Relaxed point defects in LiBi3S5 (C2/m)

Each is one defect in a periodic cell, named by the atoms that it adds and removes. Nearby atoms may have rearranged, and its site needn't be the most stable one. Unless it was free, the lattice is the bulk crystal's, which may come from another functional.

One interstitial Li atom (Bi60Li21S100, charge +1), relaxed in r2SCAN:
181
Lattice="-6.5693 -14.0224 0.0205 -5.3008 2.0032 -16.68 13.1385 -12.0192 -0.041" pbc="T T T"
S 3.137 -18.028 -16.168
S 3.141 -14.018 -16.167
S 3.176 -10.037 -16.163
S 3.16 -6.009 -16.16
S -3.316 -3.999 -16.163
S -3.413 -16.024 -16.139
S -3.411 -12.015 -16.137
S -9.967 -9.988 -16.119
S -3.402 -8.005 -16.134
S -3.407 0.001 -16.138
Bi 4.711 -16.023 -14.979
Bi 4.804 -11.961 -14.994
Bi -8.338 -8.058 -14.951
Bi -1.736 -18.015 -14.942
Bi -1.73 -14.027 -14.941
Bi -8.281 -12.031 -14.903
Bi -1.733 -10.031 -14.934
Bi 4.858 -7.976 -14.949
Bi -1.677 -6.026 -14.939
Bi -1.679 -1.989 -14.944
Li -5.089 -4.005 -14.644
S 6.716 -10.011 -14.462
S 0.154 -20.023 -14.442
S 0.154 -16.024 -14.444
S 6.72 -14.052 -14.424
S -6.395 -14.003 -14.426
S 0.15 -12.021 -14.442
S -6.426 -10.012 -14.422
S 0.17 -8.026 -14.45
S -6.419 -5.976 -14.384
S 0.179 -4.001 -14.447
S 2.998 -22.033 -12.613
S 2.994 -18.025 -12.613
S -3.565 -16.024 -12.59
S 2.993 -14.026 -12.612
S -3.57 -12.021 -12.588
S 3.001 -10.016 -12.611
S -3.575 -8.017 -12.58
S 3.003 -6.007 -12.612
S -3.624 -4.007 -12.617
S -3.571 0 -12.577
Bi 1.204 -20.03 -11.993
Bi 1.199 -16.026 -12
Bi -5.347 -14.022 -11.963
Bi 1.203 -12.022 -11.999
Bi -5.361 -10.019 -11.971
Bi 7.775 -10.013 -12.016
Bi 1.217 -8.009 -11.998
Bi 1.217 -4.003 -11.996
Bi -5.376 -6.038 -11.905
Bi -5.375 -1.977 -11.906
S -0.505 -18.029 -10.766
S 6.065 -16.026 -10.762
S -0.503 -14.022 -10.767
S 6.065 -12.013 -10.772
S -0.502 -10.015 -10.769
S 6.065 -8.011 -10.787
S -0.504 -6.006 -10.772
S -0.504 -2.008 -10.77
S -7.074 -12.023 -10.745
S -7.077 -8.017 -10.733
Bi 4.184 -22.041 -10.128
Bi 4.179 -18.026 -10.131
Bi -2.374 -16.027 -10.109
Bi 4.181 -14.024 -10.129
Bi -2.371 -12.022 -10.107
Bi 4.184 -10.01 -10.127
Bi -2.368 -8.021 -10.113
Bi 4.198 -6.006 -10.132
Bi -2.349 -4.007 -10.06
Bi -2.364 0.002 -10.114
S 8.995 -10.017 -9.252
S 2.42 -20.034 -9.236
S 2.422 -16.025 -9.233
S -4.145 -14.024 -9.215
S 2.423 -12.02 -9.229
S -4.144 -10.018 -9.214
S 2.425 -8.015 -9.231
S -4.138 -6.009 -9.206
S 2.427 -4.007 -9.235
S -4.139 -2.007 -9.202
Li 0.632 -18.028 -8.352
Li 7.203 -16.024 -8.362
Li 0.633 -14.02 -8.351
Li 7.203 -12.015 -8.36
Li 0.636 -10.015 -8.353
Li 7.204 -8.012 -8.373
Li 0.639 -6.009 -8.356
Li -5.928 -16.019 -8.334
Li -5.93 -12.018 -8.33
Li -5.933 -8.016 -8.323
S 5.416 -22.03 -7.495
S -1.155 -20.03 -7.474
S 5.409 -18.026 -7.496
S -1.157 -16.022 -7.472
S 5.407 -14.014 -7.494
S -1.156 -12.015 -7.475
S 5.414 -10.012 -7.486
S -1.153 -8.011 -7.467
S -1.163 -4.001 -7.518
S -7.721 -14.016 -7.441
Bi 3.65 -24.028 -6.593
Bi 3.645 -20.031 -6.596
Bi -2.919 -18.026 -6.578
Bi 3.644 -16.021 -6.592
Bi -2.918 -14.02 -6.571
Bi 3.647 -12.015 -6.594
Bi -2.916 -10.017 -6.574
Bi 3.65 -8.007 -6.591
Bi -2.927 -6.017 -6.557
Bi -2.923 -1.99 -6.562
S 8.346 -16.023 -5.954
S 8.347 -12.015 -5.95
S 1.773 -22.035 -5.937
S 1.773 -18.025 -5.939
S -4.794 -16.023 -5.915
S 1.771 -14.024 -5.936
S -4.792 -12.017 -5.911
S 1.771 -10.009 -5.937
S -4.791 -8.007 -5.915
S 1.775 -6.005 -5.93
Bi 6.633 -22.03 -4.735
Bi 0.073 -20.03 -4.718
Bi 6.628 -18.025 -4.745
Bi 0.068 -16.023 -4.712
Bi -6.496 -14.01 -4.696
Bi 6.63 -14.028 -4.736
Bi 0.07 -12.015 -4.708
Bi 6.635 -10.019 -4.73
Bi 0.07 -8.011 -4.722
Bi 0.082 -4 -4.701
S 4.846 -24.031 -4.115
S 4.842 -20.029 -4.12
S -1.73 -18.036 -4.096
S 4.839 -16.025 -4.116
S -1.728 -14.018 -4.097
S 4.844 -12.017 -4.115
S -1.725 -10.011 -4.095
S 4.841 -8.007 -4.113
S -1.726 -6.001 -4.094
S -1.721 -2 -4.095
S 1.133 -20.033 -2.28
S 7.7 -18.029 -2.304
S 1.131 -16.023 -2.278
S 7.71 -14.03 -2.3
S 1.128 -12.015 -2.273
S -5.431 -10.007 -2.257
S 7.708 -10.027 -2.289
S 1.148 -7.998 -2.282
S 1.144 -4.019 -2.286
S -5.435 -14.013 -2.243
Bi 3.045 -6.02 -1.853
Bi 3.016 -22.024 -1.784
Bi 3.009 -18.024 -1.789
Bi -3.536 -16.014 -1.758
Bi 9.575 -16.034 -1.819
Bi 3.009 -14.022 -1.787
Bi -3.561 -12.028 -1.793
Bi 9.582 -12.006 -1.834
Bi 3.018 -10.026 -1.784
Bi -3.561 -8 -1.776
S 4.694 -24.041 -0.583
S 4.691 -20.032 -0.587
S -1.86 -18.024 -0.584
S 4.691 -16.021 -0.587
S -1.879 -14.021 -0.563
S 11.269 -14.026 -0.615
S 4.695 -12.018 -0.58
S -1.87 -10.016 -0.571
S 4.707 -8.007 -0.604
S -1.871 -6.01 -0.522
Li 6.54 -18.024 -0.053
Li -0.06 -8.225 -0.089
Li -0.068 -3.787 -0.09
Li 6.548 -22.039 -0.046
Li 0.02 -20.029 -0.018
Li 0.019 -16.022 -0.018
Li 6.552 -14.013 -0.044
Li 0.016 -12.028 -0.003
Li 13.136 -12.016 -0.046
Li 6.573 -10.005 -0.039
